Relaxed surfaces of MnFe3Si8 (P4/mmm)

Miller indices refer to the conventional cell with roughly a = 2.7 Å, c = 20.6 Å. A slab's termination, or an adsorbate's site, needn't be the most stable one. Unless it was free, the lattice is the bulk crystal's, which may come from another functional.

A (104) slab (9 Fe, 3 Mn and 24 Si atoms, net moment 3.9 μB), relaxed in RPBE:
36
Lattice="2.7316 0 0 0 23.3723 0 0 0 20.2129" pbc="T T F"
Si 1.366 12.244 7.244
Si 1.366 18.054 7.236
Si 1.366 0.607 7.349
Si 1.366 6.428 7.279
Mn 0 22.171 7.736
Fe 0 4.708 7.817
Fe 0 10.524 7.788
Fe 0 16.341 7.778
Si 1.366 20.293 8.025
Si 1.366 8.661 8.106
Si 1.366 14.473 8.073
Si 1.366 2.847 8.151
Si 1.366 5.171 9.637
Si 1.366 10.983 9.606
Si 1.366 16.802 9.6
Si 1.366 22.703 9.66
Fe 0 3.322 10.139
Fe 0 9.132 10.106
Fe 0 14.943 10.073
Mn 0 20.818 10.106
Si 1.366 1.462 10.613
Si 1.366 7.281 10.607
Si 1.366 13.093 10.576
Si 1.366 18.934 10.553
Si 1.366 3.791 12.14
Si 1.366 9.603 12.107
Si 1.366 15.417 12.062
Si 1.366 21.344 12.188
Fe 0 1.923 12.435
Fe 0 7.74 12.425
Fe 0 13.557 12.396
Mn 0 19.466 12.477
Si 1.366 11.836 12.934
Si 1.366 17.657 12.864
Si 1.366 0.21 12.977
Si 1.366 6.021 12.969

A (104) slab with C added as an adsorbate (1 C, 18 Fe, 6 Mn and 48 Si atoms, net moment 7.8 μB), relaxed in RPBE with the first 40 atoms held:
73
Lattice="5.4632 0 0 0 23.3723 0 0 0 20.2129" pbc="T T F"
Si 1.366 6.428 6.029
Si 4.097 6.428 6.029
Si 1.366 12.244 5.994
Si 4.097 12.244 5.994
Si 1.366 18.054 5.986
Si 4.097 18.054 5.986
Si 1.366 0.607 6.099
Si 4.097 0.607 6.099
Fe 0 10.524 6.538
Fe 2.732 10.524 6.538
Fe 0 16.341 6.528
Fe 2.732 16.341 6.528
Mn 0 22.171 6.486
Mn 2.732 22.171 6.486
Fe 0 4.708 6.567
Fe 2.732 4.708 6.567
Si 1.366 14.473 6.823
Si 4.097 14.473 6.823
Si 1.366 20.293 6.775
Si 4.097 20.293 6.775
Si 1.366 2.847 6.901
Si 4.097 2.847 6.901
Si 1.366 8.661 6.856
Si 4.097 8.661 6.856
Si 1.366 5.171 8.387
Si 4.097 5.171 8.387
Si 1.366 10.983 8.356
Si 4.097 10.983 8.356
Si 1.366 16.802 8.35
Si 4.097 16.802 8.35
Si 1.366 22.703 8.41
Si 4.097 22.703 8.41
Fe 0 14.943 8.823
Fe 2.732 14.943 8.823
Fe 0 3.322 8.889
Fe 2.732 3.322 8.889
Fe 0 9.132 8.856
Fe 2.732 9.132 8.856
Mn 0 20.818 8.856
Mn 2.732 20.818 8.856
Si 1.364 13.094 9.33
Si 4.099 13.094 9.33
Si 1.367 18.935 9.302
Si 4.099 18.935 9.302
Si 1.364 1.464 9.36
Si 4.099 1.464 9.36
Si 1.361 7.272 9.416
Si 4.102 7.272 9.416
Si 1.351 9.62 10.826
Si 4.112 9.62 10.826
Si 1.37 15.42 10.815
Si 4.093 15.42 10.815
Si 1.384 3.817 10.85
Si 4.079 3.817 10.851
Si 1.366 21.352 10.937
Si 4.105 21.352 10.938
Fe 2.731 13.548 11.147
Fe 0 13.568 11.149
Fe 2.731 1.919 11.178
Fe 0 1.953 11.18
Fe 0 7.766 11.244
Fe 2.732 7.778 11.173
Mn 0.004 19.467 11.225
Mn 2.735 19.475 11.227
Si 1.372 17.661 11.612
Si 4.098 17.661 11.612
Si 1.35 0.224 11.729
Si 4.113 0.224 11.729
Si 1.354 11.84 11.691
Si 4.109 11.84 11.691
Si 1.505 5.971 11.9
Si 3.958 5.971 11.9
C 0 6.559 12.694

A (104) slab with C added as an adsorbate (1 C, 18 Fe, 6 Mn and 48 Si atoms, net moment 7.4 μB), relaxed in RPBE with the first 40 atoms held:
73
Lattice="5.4632 0 0 0 23.3723 0 0 0 20.2129" pbc="T T F"
Si 1.366 6.428 6.029
Si 4.097 6.428 6.029
Si 1.366 12.244 5.994
Si 4.097 12.244 5.994
Si 1.366 18.054 5.986
Si 4.097 18.054 5.986
Si 1.366 0.607 6.099
Si 4.097 0.607 6.099
Fe 0 10.524 6.538
Fe 2.732 10.524 6.538
Fe 0 16.341 6.528
Fe 2.732 16.341 6.528
Mn 0 22.171 6.486
Mn 2.732 22.171 6.486
Fe 0 4.708 6.567
Fe 2.732 4.708 6.567
Si 1.366 14.473 6.823
Si 4.097 14.473 6.823
Si 1.366 20.293 6.775
Si 4.097 20.293 6.775
Si 1.366 2.847 6.901
Si 4.097 2.847 6.901
Si 1.366 8.661 6.856
Si 4.097 8.661 6.856
Si 1.366 5.171 8.387
Si 4.097 5.171 8.387
Si 1.366 10.983 8.356
Si 4.097 10.983 8.356
Si 1.366 16.802 8.35
Si 4.097 16.802 8.35
Si 1.366 22.703 8.41
Si 4.097 22.703 8.41
Fe 0 14.943 8.823
Fe 2.732 14.943 8.823
Fe 0 3.322 8.889
Fe 2.732 3.322 8.889
Fe 0 9.132 8.856
Fe 2.732 9.132 8.856
Mn 0 20.818 8.856
Mn 2.732 20.818 8.856
Si 1.364 13.093 9.325
Si 4.1 13.093 9.325
Si 1.365 1.461 9.362
Si 4.099 1.461 9.362
Si 1.366 7.282 9.358
Si 4.097 7.282 9.358
Si 1.329 18.92 9.369
Si 4.135 18.92 9.369
Si 1.375 15.428 10.787
Si 4.088 15.428 10.787
Si 1.367 3.786 10.892
Si 4.096 3.786 10.892
Si 1.365 9.604 10.857
Si 4.098 9.604 10.857
Si 1.337 21.339 10.891
Si 4.126 21.339 10.891
Fe 2.732 13.548 11.14
Fe 0 13.572 11.141
Fe 0 1.918 11.186
Fe 2.732 1.912 11.185
Fe 0 7.738 11.174
Fe 2.732 7.741 11.175
Mn 2.732 19.459 11.196
Mn 0 19.422 11.35
Si 1.362 0.198 11.724
Si 4.101 0.198 11.724
Si 1.367 6.018 11.72
Si 4.096 6.018 11.72
Si 1.354 11.839 11.685
Si 4.109 11.839 11.685
Si 1.496 17.568 11.849
Si 3.967 17.568 11.849
C 0 18.138 12.717

A (103) slab with FeMn2Si8 beyond the crystal's formula (13 Fe, 6 Mn and 40 Si atoms, net moment 5.4 μB), relaxed in r2SCAN:
59
Lattice="2.6989 0 0 0 21.9557 0 0 0 27.0702" pbc="T T F"
Si 1.349 15.203 6.579
Mn 0 13.443 7.722
Si 1.349 9.256 7.927
Si 1.349 16.936 8.131
Si 1.349 3.546 8.527
Si 1.349 11.543 8.48
Fe 0 7.643 8.667
Si 1.349 5.835 9.105
Fe 0 1.918 9.257
Si 1.349 19.765 9.277
Mn 0 17.986 9.626
Si 1.349 0.122 9.732
Si 1.349 14.039 9.697
Si 1.349 8.3 10.37
Fe 0 12.229 10.383
Si 1.349 16.213 10.566
Si 1.349 2.557 10.966
Fe 0 6.483 11.048
Si 1.349 10.501 11.169
Si 1.349 18.721 11.531
Fe 0 0.755 11.648
Si 1.349 4.739 11.763
Si 1.349 13.029 12.152
Mn 0 17.009 12.27
Si 1.349 20.937 12.319
Si 1.349 7.28 12.801
Fe 0 11.274 12.955
Si 1.349 15.223 13.018
Si 1.349 1.524 13.411
Fe 0 5.504 13.535
Si 1.349 9.484 13.659
Si 1.349 17.74 14.052
Fe 0 21.689 14.115
Si 1.349 3.727 14.269
Si 1.349 12.026 14.752
Mn 0 15.954 14.801
Si 1.349 19.934 14.918
Si 1.349 6.268 15.307
Fe 0 10.253 15.422
Si 1.349 14.242 15.539
Si 1.349 0.507 15.901
Fe 0 4.525 16.022
Si 1.349 8.45 16.104
Si 1.349 16.75 16.504
Si 1.349 2.707 16.7
Fe 0 20.735 16.687
Si 1.349 10.885 17.339
Mn 0 14.977 17.444
Si 1.349 18.924 17.373
Fe 0 9.089 17.813
Si 1.349 13.198 17.793
Si 1.349 5.172 17.965
Fe 0 3.364 18.404
Si 1.349 7.461 18.543
Si 1.349 21.42 18.59
Si 1.349 16.027 18.939
Si 1.349 1.751 19.144
Mn 0 19.521 19.349
Si 1.349 17.76 20.491

A (103) slab with Fe3Si8 beyond the crystal's formula (15 Fe, 4 Mn and 40 Si atoms, net moment 0.2 μB), relaxed in r2SCAN:
59
Lattice="2.6989 0 0 0 21.9557 0 0 0 27.0702" pbc="T T F"
Si 1.349 14.854 7.078
Si 1.349 9.254 7.908
Fe 0 13.312 8.017
Si 1.349 16.93 8.145
Si 1.349 3.551 8.52
Si 1.349 11.523 8.512
Fe 0 7.644 8.669
Si 1.349 5.837 9.101
Fe 0 1.926 9.254
Si 1.349 19.783 9.3
Mn 0 17.994 9.607
Si 1.349 0.136 9.729
Si 1.349 14.024 9.692
Si 1.349 8.293 10.368
Fe 0 12.21 10.431
Si 1.349 16.197 10.57
Si 1.349 2.563 10.962
Fe 0 6.479 11.048
Si 1.349 10.48 11.183
Si 1.349 18.718 11.538
Fe 0 0.76 11.648
Si 1.349 4.74 11.765
Si 1.349 13.03 12.18
Mn 0 17.007 12.253
Si 1.349 20.945 12.305
Si 1.349 7.278 12.799
Fe 0 11.273 12.958
Si 1.349 15.23 13.033
Si 1.349 1.531 13.404
Fe 0 5.504 13.535
Si 1.349 9.477 13.666
Si 1.349 17.733 14.038
Fe 0 21.69 14.112
Si 1.349 3.73 14.271
Si 1.349 12.018 14.765
Mn 0 15.957 14.818
Si 1.349 19.933 14.89
Si 1.349 6.268 15.306
Fe 0 10.248 15.422
Si 1.349 14.245 15.533
Si 1.349 0.528 15.887
Fe 0 4.529 16.023
Si 1.349 8.444 16.109
Si 1.349 16.766 16.5
Fe 0 20.753 16.639
Si 1.349 2.714 16.702
Si 1.349 10.872 17.341
Si 1.349 18.939 17.379
Mn 0 14.969 17.463
Fe 0 9.081 17.817
Si 1.349 13.18 17.77
Si 1.349 5.17 17.969
Fe 0 3.364 18.401
Si 1.349 7.457 18.55
Si 1.349 21.44 18.559
Si 1.349 16.033 18.925
Fe 0 19.651 19.054
Si 1.349 1.753 19.162
Si 1.349 18.109 19.992

A (103) slab with FeSi6 beyond the crystal's formula (13 Fe, 4 Mn and 38 Si atoms, net moment 4.4 μB), relaxed in r2SCAN:
55
Lattice="2.6989 0 0 0 21.9557 0 0 0 25.8086" pbc="T T F"
Si 1.349 10.177 7.251
Si 1.349 17.272 7.636
Si 1.349 4.463 7.928
Fe 0 8.567 8.008
Si 1.349 12.393 7.975
Si 1.349 6.763 8.476
Si 1.349 20.68 8.551
Fe 0 2.842 8.679
Si 1.349 15.124 8.921
Mn 0 18.867 8.992
Si 1.349 1.029 9.157
Fe 0 13.333 9.619
Si 1.349 9.274 9.699
Si 1.349 17.194 10.045
Si 1.349 3.509 10.376
Fe 0 7.454 10.404
Si 1.349 11.514 10.452
Si 1.349 19.732 10.889
Fe 0 1.712 11.082
Si 1.349 5.712 11.14
Si 1.349 14.045 11.447
Mn 0 18.044 11.679
Si 1.349 21.913 11.761
Si 1.349 8.271 12.147
Fe 0 12.271 12.227
Si 1.349 16.205 12.378
Si 1.349 2.505 12.832
Fe 0 6.499 12.904
Si 1.349 10.493 12.977
Si 1.349 18.749 13.43
Fe 0 0.727 13.581
Si 1.349 4.727 13.662
Si 1.349 13.041 14.048
Mn 0 16.91 14.13
Si 1.349 20.908 14.362
Si 1.349 7.286 14.669
Fe 0 11.286 14.726
Si 1.349 15.222 14.92
Si 1.349 1.484 15.357
Fe 0 5.544 15.404
Si 1.349 9.489 15.433
Si 1.349 17.759 15.764
Si 1.349 3.724 16.11
Fe 0 21.621 16.19
Si 1.349 11.969 16.652
Mn 0 16.087 16.816
Si 1.349 19.829 16.887
Fe 0 10.156 17.13
Si 1.349 6.235 17.333
Si 1.349 14.274 17.258
Si 1.349 0.605 17.834
Fe 0 4.431 17.8
Si 1.349 8.535 17.881
Si 1.349 17.682 18.173
Si 1.349 2.821 18.558

A (103) slab with MnSi4 beyond the crystal's formula (12 Fe, 5 Mn and 36 Si atoms, net moment 9.3 μB), relaxed in r2SCAN:
53
Lattice="2.6989 0 0 0 21.9557 0 0 0 25.7983" pbc="T T F"
Si 1.349 0.801 7.231
Si 1.349 16.862 7.846
Mn 0 20.995 7.802
Si 1.349 3.03 7.931
Si 1.349 19.153 8.329
Si 1.349 11.246 8.555
Fe 0 15.304 8.678
Si 1.349 5.585 9.168
Si 1.349 13.515 9.154
Fe 0 9.628 9.287
Fe 0 3.784 9.664
Si 1.349 21.767 9.654
Si 1.349 7.843 9.787
Mn 0 19.947 10.261
Si 1.349 2.01 10.444
Si 1.349 15.998 10.362
Si 1.349 10.28 10.999
Fe 0 14.195 11.079
Si 1.349 18.194 11.141
Si 1.349 4.53 11.5
Fe 0 8.491 11.68
Si 1.349 12.46 11.797
Si 1.349 20.718 12.136
Fe 0 2.757 12.223
Si 1.349 6.728 12.335
Si 1.349 15.002 12.831
Mn 0 18.97 12.899
Si 1.349 0.982 12.968
Si 1.349 9.256 13.463
Fe 0 13.227 13.575
Si 1.349 17.221 13.662
Si 1.349 3.523 14.002
Fe 0 7.492 14.118
Si 1.349 11.454 14.299
Fe 0 1.789 14.719
Si 1.349 19.745 14.657
Si 1.349 5.704 14.8
Si 1.349 13.974 15.355
Si 1.349 21.942 15.436
Mn 0 17.993 15.538
Si 1.349 8.14 16.011
Fe 0 12.199 16.135
Si 1.349 16.172 16.145
Fe 0 6.356 16.511
Si 1.349 2.469 16.645
Si 1.349 10.399 16.63
Fe 0 0.68 17.121
Si 1.349 4.738 17.244
Si 1.349 18.787 17.469
Si 1.349 12.954 17.867
Mn 0 16.945 17.997
Si 1.349 21.077 17.953
Si 1.349 15.182 18.567

A (103) slab with Fe3Si10 beyond the crystal's formula (12 Fe, 3 Mn and 34 Si atoms, net moment 1.3 μB), relaxed in r2SCAN:
49
Lattice="2.6989 0 0 0 21.9557 0 0 0 24.5615" pbc="T T F"
Si 0 19.047 7.115
Si 1.349 14.884 7.18
Si 1.349 9.257 7.906
Si 1.349 17.105 7.95
Fe 0 13.327 8.026
Si 1.349 3.529 8.512
Si 1.349 11.534 8.513
Fe 0 7.633 8.635
Si 1.349 5.822 9.078
Si 1.349 19.819 9.097
Fe 0 1.921 9.275
Mn 0 17.996 9.625
Si 1.349 14.022 9.721
Si 1.349 0.118 9.766
Si 1.349 8.275 10.348
Fe 0 12.214 10.419
Si 1.349 16.231 10.497
Si 1.349 2.557 10.987
Fe 0 6.451 11.007
Si 1.349 10.475 11.151
Si 1.349 18.747 11.471
Fe 0 0.743 11.649
Si 1.349 4.745 11.788
Si 1.349 13.014 12.211
Mn 0 16.979 12.281
Si 1.349 20.944 12.35
Si 1.349 7.258 12.773
Fe 0 11.26 12.913
Si 1.349 15.211 13.09
Si 1.349 1.527 13.41
Fe 0 5.552 13.554
Si 1.349 9.446 13.575
Si 1.349 17.728 14.064
Fe 0 21.744 14.143
Si 1.349 3.728 14.214
Si 1.349 11.885 14.795
Si 1.349 19.937 14.84
Mn 0 15.962 14.937
Fe 0 10.082 15.286
Si 1.349 6.181 15.484
Si 1.349 14.14 15.464
Fe 0 4.37 15.926
Si 1.349 0.469 16.049
Si 1.349 8.473 16.049
Fe 0 20.631 16.536
Si 1.349 16.853 16.612
Si 1.349 2.746 16.655
Si 0 14.912 17.447
Si 1.349 19.075 17.382

A (103) slab with Fe3Si10 beyond the crystal's formula (12 Fe, 3 Mn and 34 Si atoms, net moment 3.1 μB), relaxed in r2SCAN:
49
Lattice="2.6989 0 0 0 21.9557 0 0 0 24.5615" pbc="T T F"
Si 1.349 14.939 7.03
Si 1.349 0.078 7.782
Si 1.349 9.183 7.876
Fe 0 13.334 7.875
Si 1.349 17.005 8.146
Si 1.349 11.518 8.367
Si 1.349 3.401 8.583
Fe 0 7.531 8.587
Si 1.349 19.868 9.021
Fe 0 1.601 9.134
Si 1.349 5.727 9.143
Si 1.349 14.072 9.555
Mn 0 18.067 9.624
Si 1.349 21.918 10.195
Si 1.349 8.229 10.289
Fe 0 12.252 10.267
Si 1.349 16.234 10.546
Si 1.349 2.479 10.954
Fe 0 6.46 11.033
Si 1.349 10.461 10.962
Si 1.349 18.763 11.497
Si 1.349 4.716 11.75
Fe 0 0.785 11.86
Si 1.349 13.042 12.011
Mn 0 16.979 12.281
Si 1.349 20.917 12.55
Fe 0 11.218 12.701
Si 1.349 7.287 12.812
Si 1.349 15.195 13.064
Fe 0 5.542 13.528
Si 1.349 1.541 13.6
Si 1.349 9.524 13.607
Si 1.349 17.724 14.015
Si 1.349 3.774 14.272
Fe 0 21.706 14.294
Si 1.349 12.04 14.366
Mn 0 15.892 14.938
Si 1.349 19.886 15.006
Si 1.349 6.276 15.419
Fe 0 10.402 15.427
Si 1.349 14.09 15.54
Fe 0 4.471 15.974
Si 1.349 8.602 15.979
Si 1.349 0.485 16.195
Si 1.349 16.953 16.415
Si 1.349 2.82 16.686
Fe 0 20.624 16.686
Si 1.349 11.925 16.78
Si 1.349 19.02 17.532

A (104) slab (12 Fe, 4 Mn and 32 Si atoms, net moment 3.8 μB), relaxed in RPBE:
48
Lattice="2.7316 0 0 0 23.3723 0 0 0 22.6277" pbc="T T F"
Si 1.366 0.662 7.215
Si 1.366 6.476 7.229
Si 1.366 18.065 7.236
Si 1.366 12.298 7.272
Mn 0 22.229 7.655
Fe 0 4.766 7.804
Fe 0 10.584 7.841
Fe 0 16.393 7.89
Si 1.366 2.88 8.042
Si 1.366 20.323 7.968
Si 1.366 8.7 8.062
Si 1.366 14.514 8.125
Si 1.366 5.186 9.608
Si 1.366 11.011 9.644
Si 1.366 22.697 9.568
Si 1.366 16.844 9.69
Fe 0 3.265 10.042
Mn 0 20.766 9.987
Fe 0 9.087 10.079
Fe 0 14.915 10.133
Si 1.366 1.441 10.61
Si 1.366 7.279 10.671
Si 1.366 13.104 10.711
Si 1.366 18.966 10.717
Si 1.366 3.883 11.917
Si 1.366 21.393 11.911
Si 1.366 9.709 11.956
Si 1.366 15.546 12.017
Fe 0 2.073 12.495
Fe 0 7.9 12.548
Fe 0 13.722 12.586
Mn 0 19.593 12.641
Si 1.366 0.143 12.938
Si 1.366 5.976 12.984
Si 1.366 11.801 13.019
Si 1.366 17.663 13.06
Si 1.366 2.474 14.503
Si 1.366 8.287 14.566
Si 1.366 14.107 14.585
Fe 0 0.594 14.738
Si 1.366 20.037 14.66
Fe 0 6.403 14.786
Fe 0 12.221 14.824
Mn 0 18.13 14.973
Si 1.366 4.69 15.355
Si 1.366 10.511 15.399
Si 1.366 16.325 15.413
Si 1.366 22.295 15.392

A (104) slab with H added as an adsorbate (36 Fe, 1 H, 12 Mn and 96 Si atoms, net moment 10.8 μB), relaxed in RPBE with the first 72 atoms held:
145
Lattice="8.1949 0 0 0 23.3723 0 0 0 22.6277" pbc="T T F"
Si 1.366 0.662 5.965
Si 4.097 0.662 5.965
Si 6.829 0.662 5.965
Si 1.366 6.476 5.979
Si 4.097 6.476 5.979
Si 6.829 6.476 5.979
Si 1.366 12.298 6.022
Si 4.097 12.298 6.022
Si 6.829 12.298 6.022
Si 1.366 18.065 5.986
Si 4.097 18.065 5.986
Si 6.829 18.065 5.986
Mn 0 22.229 6.405
Mn 2.732 22.229 6.405
Mn 5.463 22.229 6.405
Fe 0 4.766 6.554
Fe 2.732 4.766 6.554
Fe 5.463 4.766 6.554
Fe 0 10.584 6.591
Fe 2.732 10.584 6.591
Fe 5.463 10.584 6.591
Fe 0 16.393 6.64
Fe 2.732 16.393 6.64
Fe 5.463 16.393 6.64
Si 1.366 20.323 6.718
Si 4.097 20.323 6.718
Si 6.829 20.323 6.718
Si 1.366 2.88 6.792
Si 4.097 2.88 6.792
Si 6.829 2.88 6.792
Si 1.366 8.7 6.812
Si 4.097 8.7 6.812
Si 6.829 8.7 6.812
Si 1.366 14.514 6.875
Si 4.097 14.514 6.875
Si 6.829 14.514 6.875
Si 1.366 22.697 8.318
Si 4.097 22.697 8.318
Si 6.829 22.697 8.318
Si 1.366 5.186 8.358
Si 4.097 5.186 8.358
Si 6.829 5.186 8.358
Si 1.366 11.011 8.394
Si 4.097 11.011 8.394
Si 6.829 11.011 8.394
Si 1.366 16.844 8.44
Si 4.097 16.844 8.44
Si 6.829 16.844 8.44
Mn 0 20.766 8.737
Mn 2.732 20.766 8.737
Mn 5.463 20.766 8.737
Fe 0 3.265 8.792
Fe 2.732 3.265 8.792
Fe 5.463 3.265 8.792
Fe 0 9.087 8.829
Fe 2.732 9.087 8.829
Fe 5.463 9.087 8.829
Fe 0 14.915 8.883
Fe 2.732 14.915 8.883
Fe 5.463 14.915 8.883
Si 1.366 1.441 9.36
Si 4.097 1.441 9.36
Si 6.829 1.441 9.36
Si 1.366 7.279 9.421
Si 4.097 7.279 9.421
Si 6.829 7.279 9.421
Si 1.366 13.104 9.461
Si 4.097 13.104 9.461
Si 6.829 13.104 9.461
Si 1.366 18.966 9.467
Si 4.097 18.966 9.467
Si 6.829 18.966 9.467
Si 1.366 3.883 10.677
Si 4.099 3.885 10.666
Si 6.827 3.885 10.666
Si 1.366 9.711 10.703
Si 4.099 9.708 10.705
Si 6.827 9.708 10.705
Si 1.366 21.397 10.664
Si 4.097 21.395 10.662
Si 6.83 21.395 10.662
Si 1.366 15.546 10.768
Si 4.098 15.546 10.768
Si 6.829 15.546 10.768
Fe 0 2.08 11.248
Fe 2.732 2.08 11.248
Fe 5.463 2.069 11.229
Fe 0 7.903 11.297
Fe 2.731 7.903 11.297
Fe 5.463 7.896 11.293
Fe 0 13.721 11.336
Fe 2.732 13.721 11.336
Fe 5.463 13.72 11.337
Mn 0.001 19.593 11.39
Mn 2.731 19.593 11.39
Mn 5.463 19.595 11.39
Si 4.093 0.148 11.685
Si 6.833 0.148 11.685
Si 1.366 0.153 11.689
Si 1.366 5.982 11.748
Si 4.084 5.973 11.734
Si 6.842 5.973 11.734
Si 1.366 11.801 11.769
Si 4.098 11.8 11.769
Si 6.829 11.8 11.769
Si 1.366 17.663 11.809
Si 4.098 17.664 11.808
Si 6.829 17.664 11.808
Si 4.095 2.485 13.231
Si 6.831 2.485 13.231
Si 1.366 2.529 13.252
Si 1.366 8.274 13.305
Si 4.092 8.276 13.306
Si 6.834 8.276 13.306
Si 1.366 14.104 13.337
Si 4.098 14.104 13.337
Si 6.829 14.104 13.337
Si 1.366 20.044 13.407
Si 4.097 20.044 13.407
Si 6.83 20.044 13.407
Fe 0.002 0.607 13.487
Fe 2.73 0.607 13.487
Fe 5.463 0.603 13.481
Fe 0.005 6.391 13.55
Fe 2.727 6.391 13.55
Fe 5.463 6.409 13.526
Fe 0 12.215 13.574
Fe 2.732 12.215 13.574
Fe 5.463 12.215 13.575
Mn 0 18.134 13.722
Mn 2.732 18.134 13.722
Mn 5.463 18.135 13.722
Si 4.11 4.692 14.101
Si 6.816 4.692 14.101
Si 4.096 10.504 14.15
Si 6.831 10.504 14.15
Si 1.366 22.305 14.139
Si 4.093 22.305 14.137
Si 6.833 22.305 14.137
Si 1.366 10.505 14.151
Si 1.366 16.326 14.16
Si 4.098 16.326 14.16
Si 6.828 16.326 14.16
Si 1.366 4.666 14.408
H 1.366 4.279 15.867

A (104) slab with Cl added as an adsorbate (1 Cl, 36 Fe, 12 Mn and 96 Si atoms, net moment 11.9 μB), relaxed in RPBE with the first 72 atoms held:
145
Lattice="8.1949 0 0 0 23.3723 0 0 0 22.6277" pbc="T T F"
Si 1.366 0.662 5.965
Si 4.097 0.662 5.965
Si 6.829 0.662 5.965
Si 1.366 6.476 5.979
Si 4.097 6.476 5.979
Si 6.829 6.476 5.979
Si 1.366 12.298 6.022
Si 4.097 12.298 6.022
Si 6.829 12.298 6.022
Si 1.366 18.065 5.986
Si 4.097 18.065 5.986
Si 6.829 18.065 5.986
Mn 0 22.229 6.405
Mn 2.732 22.229 6.405
Mn 5.463 22.229 6.405
Fe 0 4.766 6.554
Fe 2.732 4.766 6.554
Fe 5.463 4.766 6.554
Fe 0 10.584 6.591
Fe 2.732 10.584 6.591
Fe 5.463 10.584 6.591
Fe 0 16.393 6.64
Fe 2.732 16.393 6.64
Fe 5.463 16.393 6.64
Si 1.366 20.323 6.718
Si 4.097 20.323 6.718
Si 6.829 20.323 6.718
Si 1.366 2.88 6.792
Si 4.097 2.88 6.792
Si 6.829 2.88 6.792
Si 1.366 8.7 6.812
Si 4.097 8.7 6.812
Si 6.829 8.7 6.812
Si 1.366 14.514 6.875
Si 4.097 14.514 6.875
Si 6.829 14.514 6.875
Si 1.366 22.697 8.318
Si 4.097 22.697 8.318
Si 6.829 22.697 8.318
Si 1.366 5.186 8.358
Si 4.097 5.186 8.358
Si 6.829 5.186 8.358
Si 1.366 11.011 8.394
Si 4.097 11.011 8.394
Si 6.829 11.011 8.394
Si 1.366 16.844 8.44
Si 4.097 16.844 8.44
Si 6.829 16.844 8.44
Mn 0 20.766 8.737
Mn 2.732 20.766 8.737
Mn 5.463 20.766 8.737
Fe 0 3.265 8.792
Fe 2.732 3.265 8.792
Fe 5.463 3.265 8.792
Fe 0 9.087 8.829
Fe 2.732 9.087 8.829
Fe 5.463 9.087 8.829
Fe 0 14.915 8.883
Fe 2.732 14.915 8.883
Fe 5.463 14.915 8.883
Si 1.366 1.441 9.36
Si 4.097 1.441 9.36
Si 6.829 1.441 9.36
Si 1.366 7.279 9.421
Si 4.097 7.279 9.421
Si 6.829 7.279 9.421
Si 1.366 13.104 9.461
Si 4.097 13.104 9.461
Si 6.829 13.104 9.461
Si 1.366 18.966 9.467
Si 4.097 18.966 9.467
Si 6.829 18.966 9.467
Si 1.366 3.884 10.667
Si 4.098 3.884 10.667
Si 6.829 3.884 10.667
Si 1.366 9.712 10.708
Si 4.097 9.71 10.706
Si 6.83 9.71 10.706
Si 1.366 21.391 10.666
Si 4.1 21.385 10.671
Si 6.826 21.385 10.671
Si 1.366 15.544 10.771
Si 4.098 15.545 10.765
Si 6.829 15.545 10.765
Fe 0 2.073 11.244
Fe 2.732 2.073 11.244
Fe 5.463 2.072 11.245
Fe 0 7.901 11.298
Fe 2.731 7.901 11.298
Fe 5.463 7.902 11.298
Fe 0.001 13.726 11.336
Fe 2.731 13.726 11.336
Fe 5.463 13.718 11.326
Mn 2.734 19.589 11.383
Mn 5.463 19.57 11.394
Mn 8.193 19.589 11.383
Si 1.366 0.145 11.69
Si 4.098 0.143 11.689
Si 6.829 0.143 11.689
Si 1.366 5.978 11.735
Si 4.098 5.978 11.734
Si 6.829 5.978 11.734
Si 1.366 11.808 11.771
Si 4.094 11.803 11.767
Si 6.833 11.803 11.767
Si 1.366 17.664 11.791
Si 4.079 17.66 11.798
Si 6.847 17.66 11.798
Si 1.366 2.482 13.249
Si 4.099 2.48 13.252
Si 6.828 2.48 13.252
Si 1.366 8.295 13.315
Si 4.097 8.293 13.315
Si 6.829 8.293 13.315
Si 4.096 14.112 13.314
Si 6.83 14.112 13.314
Si 1.366 14.156 13.338
Si 1.366 20.071 13.375
Si 4.079 20.054 13.385
Si 6.847 20.054 13.385
Fe 0 0.604 13.489
Fe 2.732 0.604 13.489
Fe 5.463 0.6 13.489
Fe 0 6.408 13.537
Fe 2.732 6.408 13.537
Fe 5.463 6.408 13.536
Fe 0.001 12.233 13.572
Fe 2.731 12.233 13.572
Fe 5.463 12.226 13.569
Mn 0.037 18.131 13.717
Mn 2.694 18.131 13.717
Mn 5.463 18.162 13.734
Si 1.366 4.696 14.106
Si 4.098 4.696 14.106
Si 6.829 4.696 14.106
Si 1.366 10.521 14.149
Si 4.093 10.52 14.147
Si 6.833 10.52 14.147
Si 4.091 16.339 14.109
Si 6.835 16.339 14.109
Si 1.366 22.309 14.148
Si 4.097 22.301 14.139
Si 6.83 22.301 14.139
Si 1.366 16.284 14.501
Cl 1.365 15.752 16.572
